Relaxed point defects in HfTi7N8 (Fm-3m)

Each is one defect in a periodic cell, named by the atoms that it adds and removes. Nearby atoms may have rearranged, and its site needn't be the most stable one. Unless it was free, the lattice is the bulk crystal's, which may come from another functional.

One N vacancy (Hf6N47Ti42), relaxed in r2SCAN:
95
Lattice="8.5538 4.2769 -4.2769 4.2769 -8.5538 -4.2769 -8.5538 4.2769 -4.2769" pbc="T T T"
Ti 0 -2.136 -10.681
Ti 4.277 -2.128 -10.693
Ti 6.413 -0.096 -10.693
Ti 2.15 -0.005 -10.69
N 4.283 0.01 -10.656
N 2.127 2.137 -10.691
Ti 4.184 2.142 -10.696
Ti -0.003 -4.267 -8.553
N 8.559 -2.172 -8.554
Ti -2.136 -2.141 -8.648
Ti 2.124 -2.139 -8.559
N 4.27 -2.101 -8.552
Ti 6.412 -2.126 -8.551
N 2.171 0 -8.554
Ti 4.284 0.004 -8.557
N 6.379 0.007 -8.56
N 4.283 2.102 -8.564
N 0.007 2.169 -8.557
N 2.106 4.28 -8.558
N 0.002 6.384 -8.558
Hf -4.27 -4.273 -8.545
N -2.104 -4.271 -8.547
N 6.45 -4.272 -8.55
N -0.007 -2.172 -8.544
N -2.173 -0.006 -8.548
Hf -0.009 -0.006 -8.548
Ti 2.15 2.137 -8.549
Ti 6.413 2.139 -8.458
Ti -0.007 4.277 -8.544
N -0.007 -4.27 -6.452
N 4.27 -0.002 -6.452
N 0.001 4.277 -6.451
Ti -0.003 -6.405 -6.412
Ti 4.281 -6.41 -6.401
Ti 2.124 -4.276 -6.41
N 4.271 -4.278 -6.383
Ti 6.418 -4.273 -6.406
N 8.561 -4.274 -6.446
Ti 0.093 -2.141 -6.412
N 2.149 -2.137 -6.416
Ti 4.269 -2.144 -6.41
N 6.415 -2.138 -6.416
Ti 8.561 -2.134 -6.42
N -4.271 -0.009 -6.448
N -0.007 -0.009 -6.382
Ti 2.124 0.005 -6.415
Ti 6.412 -0.003 -6.428
N 8.559 0.001 -6.382
Ti -2.136 0.095 -6.412
Ti -4.273 2.124 -6.421
N -2.136 2.15 -6.419
Ti 0 2.128 -6.418
N 2.139 2.148 -6.405
Ti 4.277 2.139 -6.426
N 6.413 2.136 -6.403
N -4.277 4.272 -6.379
Ti -2.14 4.262 -6.414
Ti 2.143 4.291 -6.417
N 4.278 4.281 -6.384
N -2.138 6.405 -6.425
N 2.136 6.403 -6.413
Ti 2.151 -6.408 -4.276
N 4.283 -6.383 -4.268
Hf -0.013 -4.27 -4.284
N 2.17 -4.277 -4.277
Ti 4.287 -4.281 -4.273
N 4.271 -2.171 -4.276
N -0.007 -2.102 -4.284
Ti 2.124 -2.143 -4.278
Ti 6.418 -2.148 -4.28
Hf -4.27 -0.009 -4.281
N -2.104 -0.007 -4.283
Ti -0.003 0 -4.287
N 2.104 -0.004 -4.272
Hf 4.281 0.006 -4.277
N 6.45 -0.004 -4.282
Ti -6.415 2.146 -4.275
Ti -2.137 2.129 -4.279
N -0.001 2.102 -4.272
Ti 2.137 2.137 -4.262
Ti 6.42 2.14 -4.291
N -4.277 2.171 -4.277
N 4.278 2.174 -4.277
N -2.172 4.272 -4.273
Hf 0.004 4.277 -4.283
Ti 4.27 4.267 -4.277
N 6.383 4.281 -4.28
N 0 0 -2.171
Ti 2.151 -4.278 -2.146
Ti -0.003 -2.142 -2.148
N 2.139 -2.138 -2.14
Ti -2.138 -0.002 -2.146
Ti 2.139 0.002 -2.129
N -2.138 2.14 -2.138
N 2.141 2.142 -2.15
